Relaxed point defects in Bi14MoO24 (P1)

Each is one defect in a periodic cell, named by the atoms that it adds and removes. Nearby atoms may have rearranged, and its site needn't be the most stable one. Unless it was free, the lattice is the bulk crystal's, which may come from another functional.

One O vacancy (Bi28Mo2O47), relaxed in r2SCAN:
77
Lattice="-4.4183 4.3373 8.6306 4.3179 -4.4639 8.6253 17.4345 -0.1439 17.2441" pbc="T T T"
O 4.264 -0.125 4.34
O 1.636 -0.622 4.408
Bi 3.222 -1.554 5.724
Bi 0.171 0.386 5.771
O 4.212 -0.072 7.019
O 1.599 -0.647 7.104
Bi 2.651 0.974 8.413
Bi 6.04 -0.885 8.661
Bi -0.847 2.609 8.708
O 4.81 0.217 9.941
O 1.896 -1.303 10.014
O 0.419 1.554 10.018
O 7.673 -1.28 10.067
O 4.703 -2.782 10.151
O -2.418 3.017 10.175
Bi 8.721 -0.008 11.376
Bi 5.21 1.826 11.439
Bi 3.52 -1.686 11.492
Bi 0.041 -0.094 11.466
Bi 6.972 -3.517 11.674
O 6.943 0.854 12.225
O 5.371 -2.442 12.983
O 8.018 -1.967 13.012
O 4.228 1.069 14.099
O 1.43 1.901 14.051
O 2.149 -0.94 14.172
Bi 9.468 -3.016 14.344
Bi 6.463 -1.026 14.323
O 9.559 1.096 14.486
O 11.84 -0.683 14.598
Mo 2.59 0.711 14.666
O 5.408 -2.457 15.686
O 8.05 -1.921 15.686
O 2.63 0.817 16.427
O 6.973 0.829 16.445
O 11.284 -3.573 16.452
Bi 8.719 -0.09 17.243
Bi 12.245 -1.836 17.253
Bi 5.192 1.72 17.302
Bi 17.237 -0.146 17.522
O 13.487 -2.923 18.548
O 7.592 -1.319 18.507
O 6.33 2.994 18.555
O 13.563 0.182 18.685
O 9.128 1.476 18.74
O 10.694 -1.4 18.821
O 4.79 0.147 18.761
Bi 14.988 -0.866 19.807
Bi 6.024 -0.947 20.045
Bi 7.895 2.566 20.034
Bi 11.33 0.658 20.295
O 15.704 -3.624 20.882
O 6.944 0.816 20.866
O 15.68 0.877 20.867
O 10.16 -0.834 21.584
O 12.44 2.396 21.646
O 12.795 -0.324 21.693
O 9.793 1.777 21.683
Mo 15.581 -3.583 22.646
Bi 13.808 1.242 22.946
Bi 11.794 -1.813 22.989
Bi 8.799 0.277 22.951
Bi 10.829 3.191 23.015
O 16.595 -2.262 23.252
O 10.204 -0.801 24.317
O 12.314 2.211 24.303
O 12.866 -0.467 24.433
O 9.671 1.799 24.353
O 19.977 -3.594 25.085
O 15.712 0.69 25.098
Bi 11.273 0.594 25.634
Bi 18.244 -2.615 25.894
Bi 14.764 -1.044 25.915
O 13.573 0.053 27.244
O 16.36 -1.394 27.407
Bi 14.004 1.607 28.725
O 15.702 0.715 29.574

One interstitial H atom (Bi14HMoO24, net moment 1 μB), relaxed in r2SCAN with the lattice free:
40
Lattice="8.8123 0.068 -0.0039 8.9213 8.9211 0.0776 -22.3515 -22.2865 8.4324" pbc="T T T"
Bi 0.161 -0.069 0.084
Bi 5.059 2.135 0.113
O 6.467 3.235 1.199
O 4.725 -2.688 1.323
O 1.747 -1.255 1.299
O 9.316 4.791 1.328
O -1.102 -1.16 1.351
O 9.236 1.702 1.363
O 3.493 3.274 1.411
O 4.861 0.43 1.462
Bi -0.905 -6.112 2.604
Bi 4.342 -4.308 2.745
Bi 0.766 -2.496 2.715
Bi 6.069 -0.67 2.795
Bi 2.689 0.979 3.013
O -1.947 -7.801 3.481
O 2.559 -3.411 3.456
O -4.818 -9.153 4.141
O -7.468 -9.541 4.164
O 1.032 -6.803 4.226
O -5.151 -6.348 4.191
O -0.827 -4.398 4.999
O -3.68 -12.155 5.164
Bi -6.888 -14.326 5.518
O -10.19 -10.55 5.459
Bi -5.825 -10.442 5.506
Bi -0.022 -8.342 5.523
Bi -3.577 -7.108 5.595
Mo -10.813 -12.18 5.745
O -14.161 -15.387 6.826
O -8.054 -15.615 6.889
O -7.425 -9.433 6.857
O -13.716 -18.194 7.032
O -10.789 -12.471 7.499
O -10.923 -16.725 7.59
O -6.687 -12.723 7.8
Bi -15.204 -16.971 8.142
H -7.036 -13.455 8.332
Bi -11.85 -18.52 8.368
Bi -9.856 -15.05 8.412

One interstitial F atom (Bi28FMo2O48, charge -1), loosely relaxed in r2SCAN:
79
Lattice="-4.4183 4.3373 8.6306 4.3179 -4.4639 8.6253 8.7987 8.7839 -0.0064" pbc="T T T"
O 7.662 7.511 1.311
O 4.798 6.078 1.433
O 0.401 1.589 1.538
O 3.276 3.197 1.494
Bi 6.055 7.947 2.794
Bi 4.373 4.42 2.851
Bi 2.506 0.973 3.081
O 2.59 5.378 3.653
O 6.976 9.756 3.66
O 6.922 5.401 3.809
O 1.48 -0.644 4.406
O 4.148 -0.142 4.397
O 0.999 2.027 4.417
O 3.624 2.501 4.404
Mo 6.931 5.374 5.587
Bi 3.036 -1.558 5.733
Bi 5.046 1.425 5.723
Bi 3.049 7.212 5.714
Bi 5.068 10.185 5.704
Bi 0.022 0.418 5.823
Bi 2.065 3.439 5.785
O 8.273 4.235 5.9
O 5.273 4.776 5.879
O 7.23 7.099 5.965
O -0.489 4.436 6.101
O 4.157 8.639 7.049
O 1.487 -0.678 7.096
O 4.156 -0.147 7.071
O 3.642 2.471 7.126
O 1.489 8.103 7.075
O 1.019 2.01 7.159
O 6.991 0.912 7.817
O 11.307 5.252 7.817
O 2.601 5.375 7.801
O 7.114 9.621 7.826
F 6.899 5.307 7.987
Bi 2.6 0.947 8.477
Bi 2.642 9.725 8.46
Bi 6.039 -0.835 8.618
Bi 13.082 4.323 8.632
Bi 4.385 4.374 8.622
Bi 0.825 6.268 8.639
Bi 6.056 7.87 8.612
Bi -0.853 2.666 8.685
Bi 7.937 2.734 8.676
Bi 9.527 6.222 8.659
O 4.764 0.26 9.901
O 3.24 3.093 9.945
O 4.788 9.021 9.92
O 1.817 -1.361 10.033
O 0.357 1.588 10.031
O 0.402 4.588 10.026
O 1.892 7.473 9.986
O -2.508 3.06 10.11
O 6.252 3.109 10.076
O 9.138 4.562 10.063
O 4.786 5.964 10.142
O 7.624 7.453 10.118
Bi 3.467 -1.763 11.444
Bi 5.164 1.856 11.375
Bi 1.636 3.552 11.391
Bi 3.533 7.089 11.432
Bi 8.71 8.709 11.447
Bi 5.183 10.6 11.396
Bi 6.883 5.314 11.643
O 2.49 0.886 12.343
O 2.544 5.343 12.258
O 6.925 9.647 12.283
O 5.817 3.698 13.008
O 8.505 4.166 13
O 5.37 6.369 12.992
O 8.007 6.829 13.016
Mo 2.525 1 14.109
Bi 4.399 4.794 14.392
Bi 6.391 7.783 14.395
O 2.795 2.695 14.566
O 0.948 0.458 14.687
O 5.398 6.325 15.754
O 8.019 6.812 15.752

One interstitial F atom (Bi28FMo2O48, charge +1), loosely relaxed in r2SCAN:
79
Lattice="-4.4183 4.3373 8.6306 4.3179 -4.4639 8.6253 8.7987 8.7839 -0.0064" pbc="T T T"
Bi 0.019 -0.001 0.028
O 5.253 5.812 1.125
O 3.319 3.111 1.224
O 7.744 7.521 1.336
O 0.425 1.598 1.535
Bi 4.355 4.448 2.536
Bi 6.121 7.95 2.839
Bi 2.5 0.929 3.091
O 7.023 9.708 3.637
F 1.668 5.141 4.237
O 6.445 4.504 4.298
O 1.494 -0.65 4.41
O 4.18 -0.155 4.369
O 0.897 1.983 4.388
O 4.272 8.679 4.363
O 3.489 2.454 4.51
O 7.26 6.982 5.484
Bi 3.073 -1.592 5.706
Bi 3.135 7.22 5.725
Bi -0.001 0.373 5.76
Bi 5.024 1.486 5.757
Bi 1.95 3.384 5.824
Mo 6.899 5.288 5.814
Bi 5.188 10.185 5.763
O -1.068 3.918 6.1
O 8.334 4.48 6.429
O 4.026 -0.004 7.013
O 5.543 5.215 7.001
O 4.344 8.555 7.001
O 1.392 -0.812 7.141
O 1.032 1.842 7.147
O 3.804 2.81 7.148
O 1.611 8.058 7.08
O 6.926 0.85 7.718
O 2.591 5.379 7.739
O 11.327 5.205 7.841
O 6.964 9.674 7.782
Bi 2.65 9.721 8.447
Bi 5.922 -0.863 8.541
Bi 2.364 0.684 8.605
Bi -0.864 2.625 8.647
Bi 4.153 4.33 8.615
Bi 9.563 6.135 8.647
Bi 6.05 7.867 8.646
Bi 0.698 6.285 8.659
Bi 7.905 2.498 8.778
O 5.814 3.426 9.44
O 4.616 6.017 9.832
O 1.882 -1.33 9.902
O 0.362 1.42 9.914
O 3.075 3.095 9.906
O 4.702 0.146 9.966
O 4.849 8.943 10.002
O -2.49 3.038 10.128
O 0.343 4.607 10.052
O 1.702 7.46 10.116
O 9.163 4.534 10.153
O 7.6 7.431 10.23
O 7.227 1.646 10.68
Bi 5.135 1.962 11.124
Bi 1.521 3.526 11.434
Bi 3.497 6.988 11.408
Bi 5.218 10.588 11.408
Bi 3.524 -1.743 11.467
Bi 8.72 8.701 11.502
Bi 7.042 5.346 11.698
O 2.618 5.205 12.248
O 7.016 9.763 12.299
O 2.79 1.037 12.368
O 5.353 6.365 12.945
O 5.943 3.688 13
O 8.027 6.83 13.026
Mo 2.508 0.938 14.113
Bi 4.483 4.699 14.334
O 0.757 0.893 14.382
Bi 6.446 7.747 14.415
O 3.176 2.367 14.927
O 5.459 6.247 15.674
O 8.077 6.849 15.715

One interstitial F atom (Bi28FMo2O48, atomic moments summing to 0.9 μB), loosely relaxed in r2SCAN:
79
Lattice="-4.4183 4.3373 8.6306 4.3179 -4.4639 8.6253 8.7987 8.7839 -0.0064" pbc="T T T"
O 5.239 5.794 1.131
O 3.295 3.07 1.294
O 7.727 7.533 1.316
O 0.422 1.593 1.55
Bi 4.418 4.389 2.557
Bi 6.103 7.952 2.84
Bi 2.5 0.937 3.092
O 7.011 9.71 3.635
O 6.565 4.786 4.08
O 4.267 8.65 4.343
O 1.44 -0.647 4.38
O 4.128 -0.187 4.397
O 0.947 2.011 4.391
O 3.576 2.463 4.476
F 1.518 5.295 4.488
O 7.272 7.129 5.547
Bi 3.012 -1.634 5.703
Mo 7.035 5.378 5.678
Bi 3.087 7.199 5.726
Bi 5.185 10.158 5.748
Bi -0.013 0.399 5.766
Bi 5.011 1.386 5.788
Bi 2.029 3.363 5.834
O -1.23 3.904 6.141
O 8.529 4.572 6.166
O 5.734 5.064 6.848
O 4.054 -0.15 7.048
O 4.303 8.551 6.995
O 1.368 -0.772 7.125
O 1.579 8.066 7.079
O 1.006 1.902 7.172
O 3.731 2.539 7.199
O 2.501 5.368 7.69
O 6.884 0.828 7.785
O 11.336 5.229 7.841
O 6.987 9.65 7.801
Bi 2.648 9.734 8.442
Bi 5.915 -0.915 8.594
Bi 2.435 0.78 8.555
Bi -0.871 2.631 8.643
Bi 4.182 4.323 8.638
Bi 9.569 6.161 8.649
Bi 0.698 6.266 8.63
Bi 6.029 7.854 8.647
Bi -4.392 4.334 8.651
Bi 7.847 2.466 8.862
O 5.884 3.426 9.648
O 1.873 -1.348 9.935
O 0.365 1.469 9.942
O 3.079 3.011 9.927
O 4.668 6.068 9.911
O 4.688 0.129 9.989
O 0.368 4.586 10.038
O 4.838 8.97 9.975
O -2.525 3.057 10.108
O 9.151 4.54 10.146
O 1.712 7.435 10.093
O 7.605 7.437 10.192
O 7.225 1.565 10.776
Bi 5.121 1.948 11.184
Bi 1.538 3.502 11.42
Bi 3.523 7.001 11.428
Bi 5.193 10.604 11.399
Bi 3.505 -1.735 11.462
Bi -0.076 -0.073 11.471
Bi 7.032 5.34 11.676
O 2.665 5.178 12.224
O 6.996 9.757 12.255
O 2.717 0.959 12.355
O 5.357 6.393 12.943
O 5.929 3.726 13.003
O 8.049 6.809 13.021
Mo 2.439 0.942 14.104
Bi 4.479 4.736 14.332
O 0.683 0.987 14.362
Bi 6.472 7.766 14.404
O 3.164 2.37 14.861
O 5.487 6.268 15.656
O 8.116 6.854 15.727

One interstitial H atom (Bi28HMo2O48, charge +1), loosely relaxed in r2SCAN:
79
Lattice="-4.4183 4.3373 8.6306 4.3179 -4.4639 8.6253 8.7987 8.7839 -0.0064" pbc="T T T"
O 4.772 6.032 1.326
O 7.629 7.551 1.28
O 0.418 1.628 1.512
O 3.23 3.146 1.515
Bi 4.332 4.418 2.817
Bi 6.036 7.998 2.755
Bi 2.54 1.051 3.018
O 6.99 9.759 3.605
O 2.565 5.363 3.657
O 6.926 5.358 3.717
O 1.456 -0.659 4.357
O 4.147 -0.102 4.381
O 0.997 2.044 4.373
O 3.629 2.545 4.396
Mo 6.999 5.443 5.489
Bi 3.042 -1.557 5.702
Bi 0.038 0.435 5.733
Bi 3.046 7.278 5.734
Bi 5.064 10.227 5.72
Bi 5.011 1.438 5.756
Bi 2.017 3.468 5.757
O -0.466 4.426 6.029
O 8.347 4.433 6.037
O 7.251 7.129 5.984
O 5.464 4.848 6.118
O 1.479 -0.674 7.045
O 4.15 -0.129 7.06
O 0.999 2.005 7.121
O 3.64 2.487 7.115
O 1.489 8.173 7.081
O 4.185 8.669 7.085
O 6.946 0.908 7.815
O 2.561 5.34 7.806
O 11.351 5.352 7.783
O 6.977 9.659 7.843
Bi 2.546 9.816 8.443
Bi 2.55 0.914 8.456
Bi 4.296 -4.426 8.625
Bi 5.992 -0.853 8.608
Bi -0.889 2.688 8.604
Bi 4.294 4.32 8.624
Bi 9.559 6.244 8.601
Bi 0.805 6.275 8.641
Bi 6.012 7.906 8.58
Bi 7.874 2.705 8.654
O 4.736 0.235 9.917
O 3.151 3.055 9.928
O 1.826 -1.324 9.956
O 0.34 1.634 9.974
O 0.317 4.604 10.005
O 9.133 4.585 10.006
O 1.871 7.462 10.015
O 4.773 8.868 10.049
O -2.52 3.084 10.054
O 6.227 3.096 10.101
O 7.585 7.462 10.08
O 4.743 5.874 10.205
Bi 1.434 3.351 11.294
Bi 3.612 7.277 11.318
Bi 3.465 -1.727 11.411
Bi 5.144 1.833 11.394
Bi 8.677 8.675 11.425
Bi 5.224 10.685 11.412
H 3.596 4.789 11.498
Bi 6.863 5.334 11.664
O 2.837 5.069 12.051
O 2.422 0.923 12.332
O 6.954 9.72 12.271
O 5.79 3.725 13.018
O 8.47 4.232 13.029
O 5.371 6.415 13.007
O 8.021 6.906 12.982
Mo 2.54 1.02 14.101
Bi 4.375 4.81 14.395
Bi 6.404 7.828 14.381
O 2.857 2.703 14.568
O 0.985 0.5 14.747
O 7.976 6.834 15.716
O 5.35 6.398 15.771

One interstitial H atom (Bi28HMo2O48, charge -1), loosely relaxed in r2SCAN:
79
Lattice="-4.4183 4.3373 8.6306 4.3179 -4.4639 8.6253 8.7987 8.7839 -0.0064" pbc="T T T"
O 7.625 7.565 1.331
O 3.328 3.163 1.387
O 4.824 6.036 1.382
O 0.379 1.593 1.589
Bi 4.367 4.348 2.805
Bi 6.011 8.044 2.808
Bi 2.421 0.938 3.087
O 2.593 5.295 3.654
O 6.871 9.853 3.655
O 6.888 5.282 3.753
O 1.243 -0.539 4.273
O 4.058 -0.223 4.399
O 1.009 2.143 4.413
O 3.692 2.482 4.39
Mo 6.896 5.493 5.51
O 0.171 5.162 5.577
Bi 3.089 -1.754 5.743
Bi 4.995 1.301 5.746
Bi 2.155 3.503 5.743
Bi -0.011 0.507 5.793
Bi 3 7.21 5.812
Bi 5.039 10.2 5.767
O 7.274 7.187 5.884
O 5.276 5.105 6.095
O 8.115 4.411 6.201
O -2.237 4.321 6.762
O 4.068 -0.24 7.111
O 0.988 2.13 7.142
O 3.669 2.439 7.138
O 4.095 8.662 7.093
O 1.254 -0.563 7.237
O 1.435 8.109 7.161
O 11.351 5.42 7.802
O 6.93 0.914 7.871
O 2.625 5.383 7.874
O 6.922 9.727 7.854
Bi 2.469 0.933 8.449
Bi 2.562 9.761 8.542
Bi 5.969 -0.864 8.618
Bi 9.538 6.321 8.623
Bi 4.277 -4.422 8.67
Bi -0.879 2.709 8.696
Bi 7.882 2.697 8.739
Bi 4.312 4.321 8.682
Bi 0.783 6.24 8.691
Bi 5.99 7.954 8.652
O 1.808 -1.294 10.009
O 4.763 0.193 10.002
O 0.336 1.574 10.031
O 3.187 3.104 9.997
O 1.858 7.454 10.024
O 4.753 9.029 9.973
O -2.577 3.134 10.099
O 0.379 4.566 10.08
O 9.1 4.6 10.056
O 7.596 7.504 10.068
O 4.766 5.922 10.181
O 6.306 3.082 10.25
Bi 3.45 -1.69 11.448
Bi 8.682 8.73 11.44
Bi 5.16 10.694 11.449
Bi 5.155 1.78 11.47
Bi 1.578 3.509 11.455
Bi 3.504 7.032 11.465
Bi 6.837 5.236 11.727
O 2.513 5.294 12.307
O 6.955 9.791 12.299
O 2.237 0.756 12.561
O 8.462 4.159 13.044
O 5.773 3.699 13.081
O 5.295 6.355 13.068
O 7.928 6.838 13.094
Mo 2.747 1.033 14.242
H 0.336 1.542 14.342
Bi 6.352 7.748 14.434
Bi 4.329 4.765 14.463
O 2.66 2.762 14.698
O 5.331 6.339 15.811
O 7.955 6.854 15.788

One interstitial C atom (Bi28CMo2O48, charge +2), loosely relaxed in r2SCAN:
79
Lattice="-4.4183 4.3373 8.6306 4.3179 -4.4639 8.6253 8.7987 8.7839 -0.0064" pbc="T T T"
O 7.684 7.504 1.255
O 4.696 6.133 1.533
O 0.382 1.592 1.609
O 3.193 3.172 1.573
Bi 6.034 7.949 2.777
Bi 4.215 4.463 2.918
Bi 2.448 1.091 3.065
O 6.88 5.216 3.723
O 2.469 5.363 3.737
O 6.869 9.799 3.663
O 1.457 -0.669 4.33
O 4.107 -0.094 4.406
O 0.947 2.069 4.411
O 4.245 8.55 4.358
O 3.581 2.554 4.494
Mo 7.048 5.354 5.484
Bi 5.12 10.159 5.626
Bi 3.044 -1.564 5.662
Bi -0.012 0.388 5.819
Bi 4.989 1.445 5.782
Bi 2.006 3.45 5.837
Bi 3.047 7.183 5.762
O 7.321 7.059 5.9
O 8.436 4.355 5.961
O 5.558 4.785 6.239
O -0.492 4.765 6.34
O 4.124 8.677 7.013
O 1.475 -0.709 7.056
O 4.115 -0.123 7.088
O 1.433 7.978 7.148
O 0.989 1.972 7.151
O 3.649 2.529 7.215
O 7.182 9.5 7.725
O 11.268 5.195 7.795
O 7.055 0.856 7.885
O 2.475 5.328 7.85
Bi 2.579 0.846 8.464
Bi 0.623 6.131 8.476
Bi 6.071 7.839 8.504
Bi 2.804 9.827 8.515
Bi 4.324 -4.408 8.638
Bi -0.909 2.661 8.552
Bi 9.552 6.211 8.617
Bi 5.984 -0.832 8.667
Bi 7.888 2.695 8.719
Bi 4.263 4.379 8.725
O 4.86 9.129 9.714
O 0.245 4.381 9.767
O 1.861 -1.342 9.918
O 4.708 0.297 9.922
O 0.292 1.642 10.035
O -2.519 3.18 10.032
O 3.168 3.135 10.072
O 6.189 3.14 10.096
O 9.111 4.581 10.072
O 7.546 7.488 10.106
O 4.948 6.084 10.197
O 1.785 7.079 10.176
Bi 1.327 3.3 11.229
C 2.35 6.583 11.206
Bi 5.07 1.883 11.411
Bi 5.246 10.794 11.399
Bi 3.42 -1.738 11.471
Bi 8.661 8.659 11.454
Bi 4.377 7.61 11.592
Bi 6.921 5.193 11.664
O 2.014 5.564 11.841
O 6.993 9.791 12.25
O 2.506 0.94 12.392
O 8.012 6.807 13.012
O 5.858 3.682 13.092
O 5.37 6.293 13.087
Mo 2.445 1.115 14.159
O 2.512 2.839 14.542
Bi 4.428 4.748 14.547
Bi 6.468 7.777 14.517
O 0.898 0.452 14.672
O 5.438 6.302 15.81
O 8.088 6.833 15.802

One interstitial C atom (Bi28CMo2O48, charge +4), loosely relaxed in r2SCAN:
79
Lattice="-4.4183 4.3373 8.6306 4.3179 -4.4639 8.6253 8.7987 8.7839 -0.0064" pbc="T T T"
Bi 8.778 8.763 0.049
O 7.628 7.465 1.297
O 4.813 6.012 1.526
O 0.377 1.472 1.651
O 2.961 3.536 1.73
Bi 6.033 7.948 2.789
Bi 4.81 4.311 2.912
Bi 2.382 0.864 3.049
O 2.26 5.012 3.245
O 6.899 9.756 3.698
O 6.972 5.125 3.775
O 3.675 2.579 4.35
O 1.413 -0.682 4.378
O 4.076 -0.105 4.447
O 1.002 2 4.444
Mo 7.008 5.389 5.553
Bi 3.002 -1.594 5.687
Bi 5.005 1.472 5.688
Bi 5.105 10.219 5.702
Bi -0.034 0.415 5.803
Bi 2.047 3.407 5.758
Bi 3.097 7.258 5.766
O 7.417 7.072 5.905
O -0.464 4.514 6.146
O 5.378 5.038 6.118
O 8.197 4.31 6.285
O 1.534 8.081 7.048
O 1.514 -0.601 7.077
O 4.319 -0.247 7.118
O 3.539 2.397 7.083
O 4.218 8.605 7.069
O 0.933 2.059 7.184
O 7.123 0.72 7.76
O 11.329 5.247 7.8
O 7.065 9.625 7.795
O 2.6 5.468 7.882
Bi 6.035 -1.038 8.092
Bi 2.332 0.956 8.494
Bi 2.72 9.763 8.491
Bi -0.907 2.687 8.64
Bi 4.35 4.365 8.612
Bi 9.585 6.186 8.633
Bi 0.798 6.252 8.588
Bi 6.066 7.909 8.612
Bi 7.948 2.584 8.726
O 0.398 1.534 9.881
O 4.802 9.031 9.872
O 1.853 -1.367 9.971
O 6.154 3.094 9.994
O 3.239 3.176 10.049
O 9.123 4.519 10.02
O 0.334 4.593 9.957
O 5.293 0.041 10.116
O 4.832 5.89 10.116
O -2.509 3.11 10.18
O 7.56 7.444 10.22
O 1.604 7.462 10.179
C 6.371 -0.115 10.795
Bi 4.877 2.29 11.433
Bi 1.477 3.59 11.411
Bi 5.202 10.587 11.412
Bi 3.412 -1.82 11.467
Bi -0.094 -0.054 11.477
Bi 3.641 6.946 11.491
Bi 6.982 5.433 11.625
O 2.54 0.928 12.337
O 2.529 5.277 12.291
O 7.013 9.789 12.32
O 5.782 3.642 12.943
O 8.477 4.227 13.031
O 5.348 6.382 12.997
O 8.009 6.899 13.032
Mo 2.512 0.972 14.099
Bi 4.394 4.786 14.448
Bi 6.411 7.781 14.469
O 0.973 0.322 14.628
O 2.621 2.704 14.634
O 5.376 6.319 15.802
O 8 6.789 15.761

One interstitial C atom (Bi28CMo2O48), loosely relaxed in r2SCAN:
79
Lattice="-4.4183 4.3373 8.6306 4.3179 -4.4639 8.6253 8.7987 8.7839 -0.0064" pbc="T T T"
O 3.281 3.21 1.398
O 4.801 6.09 1.391
O 7.701 7.594 1.373
O 0.444 1.612 1.6
Bi 4.361 4.397 2.792
Bi 6.016 8.074 2.798
Bi 2.223 1.061 2.932
O 2.628 5.37 3.634
O 6.833 9.921 3.617
O 7.015 5.379 3.7
O 1.137 -0.424 4.09
O 0.953 2.229 4.364
O 3.677 2.616 4.365
O 4.17 8.619 4.397
O 4.28 -0.004 4.624
Mo 6.948 5.425 5.462
Bi 2.919 -2.64 5.605
C 3.961 -0.648 5.688
Bi -0.014 0.497 5.733
Bi 2.112 3.574 5.742
O 0.195 5.217 5.664
Bi 3.046 7.177 5.729
Bi 5.162 1.929 5.76
Bi 5.055 10.223 5.769
O 5.389 4.686 5.916
O 7.062 7.114 5.986
O 8.25 4.439 6.128
O -2.297 4.086 6.528
O 4.23 -0.052 6.812
O 0.961 2.142 7.065
O 1.474 8.02 7.11
O 4.096 8.643 7.074
O 3.662 2.574 7.152
O 1.16 -0.524 7.279
O 6.903 0.967 7.833
O 2.599 5.319 7.846
O 11.283 5.398 7.947
O 6.868 9.775 7.859
Bi 2.24 0.929 8.507
Bi 2.603 9.61 8.542
Bi 6 -0.809 8.626
Bi -0.903 2.737 8.634
Bi 13.079 4.323 8.589
Bi 0.809 6.219 8.644
Bi 9.461 6.347 8.578
Bi 5.975 7.954 8.639
Bi 7.9 2.709 8.703
Bi 4.334 4.335 8.68
O 0.445 1.483 9.827
O 1.78 -1.208 9.928
O 1.91 7.474 9.936
O 4.682 9.052 9.906
O 4.733 0.193 9.991
O -2.627 3.271 9.977
O 6.261 3.082 10.142
O 3.24 3.153 10.056
O 0.4 4.552 10.06
O 9.05 4.667 10.112
O 4.776 6.002 10.117
O 7.564 7.482 10.108
Bi 3.425 -1.632 11.407
Bi -0.058 -0.071 11.399
Bi 5.154 1.808 11.424
Bi 1.633 3.574 11.44
Bi 3.534 7.077 11.425
Bi 5.134 10.802 11.363
Bi 6.919 5.242 11.663
O 7.131 10.055 11.914
O 2.493 5.361 12.269
O 2.326 0.839 12.48
O 5.831 3.639 13.049
O 5.243 6.233 13.035
O 7.901 6.798 13.057
Mo 2.752 0.933 14.204
Bi 4.341 4.645 14.408
Bi 6.27 7.57 14.443
O 2.44 2.566 14.804
O 5.268 6.175 15.766
O 7.933 6.818 15.813

One interstitial C atom (Bi28CMo2O48, charge +1, atomic moments summing to 0.7 μB), loosely relaxed in r2SCAN:
79
Lattice="-4.4183 4.3373 8.6306 4.3179 -4.4639 8.6253 8.7987 8.7839 -0.0064" pbc="T T T"
O 7.658 7.636 1.327
O 3.288 3.168 1.421
O 4.807 6.069 1.382
O 0.455 1.596 1.621
Bi 4.376 4.376 2.786
Bi 6.028 8.062 2.827
Bi 2.279 1.04 2.939
O 2.635 5.332 3.644
O 6.915 9.875 3.641
O 7.007 5.395 3.691
O 1.32 -0.504 4.23
O 0.969 2.175 4.37
O 3.695 2.554 4.362
O 4.323 -0.058 4.659
Mo 6.968 5.404 5.454
Bi 2.374 -2.303 5.668
C 3.895 -0.606 5.73
Bi 0.011 0.519 5.729
Bi 2.135 3.546 5.739
O 0.19 5.156 5.66
Bi 3.063 7.205 5.728
Bi 5.207 1.922 5.771
Bi 5.073 10.243 5.762
O 5.495 4.5 5.927
O 6.927 7.088 5.994
O 8.384 4.561 6.081
O -2.391 4.147 6.512
O 4.26 -0.092 6.856
O 0.968 2.108 7.071
O 1.486 8.046 7.097
O 4.109 8.666 7.069
O 1.277 -0.587 7.203
O 3.666 2.515 7.15
O 6.922 0.963 7.845
O 2.602 5.291 7.826
O 6.919 9.768 7.816
O 11.221 5.434 7.921
Bi 2.258 0.93 8.532
Bi 2.569 9.633 8.501
Bi 6.026 -0.819 8.636
Bi -0.9 2.759 8.61
Bi 13.039 4.381 8.571
Bi 0.822 6.211 8.633
Bi 5.99 7.972 8.599
Bi 7.907 2.7 8.708
Bi 4.335 4.315 8.677
Bi 9.404 6.337 8.707
O 0.402 1.506 9.83
O -2.619 3.257 9.95
O 1.918 7.473 9.921
O 4.692 9.071 9.87
O 1.768 -1.208 9.986
O 4.74 0.179 9.987
O 3.222 3.112 10.02
O 0.393 4.562 10.063
O 4.785 5.98 10.103
O 7.568 7.526 10.104
O 6.279 3.078 10.156
O 9.056 4.665 10.152
Bi 5.059 10.779 11.249
Bi 3.443 -1.639 11.421
Bi -0.136 -0.016 11.442
Bi 5.177 1.788 11.428
Bi 1.646 3.573 11.425
Bi 3.544 7.068 11.398
Bi 6.904 5.243 11.668
O 6.944 9.946 12.043
O 2.521 5.356 12.253
O 2.291 0.847 12.481
O 5.838 3.648 13.041
O 8.488 4.185 13.022
O 5.279 6.263 13.03
O 7.952 6.846 13.027
Mo 2.753 0.939 14.191
Bi 4.358 4.683 14.391
Bi 6.33 7.622 14.415
O 2.439 2.578 14.768
O 5.288 6.223 15.743
O 7.953 6.846 15.789
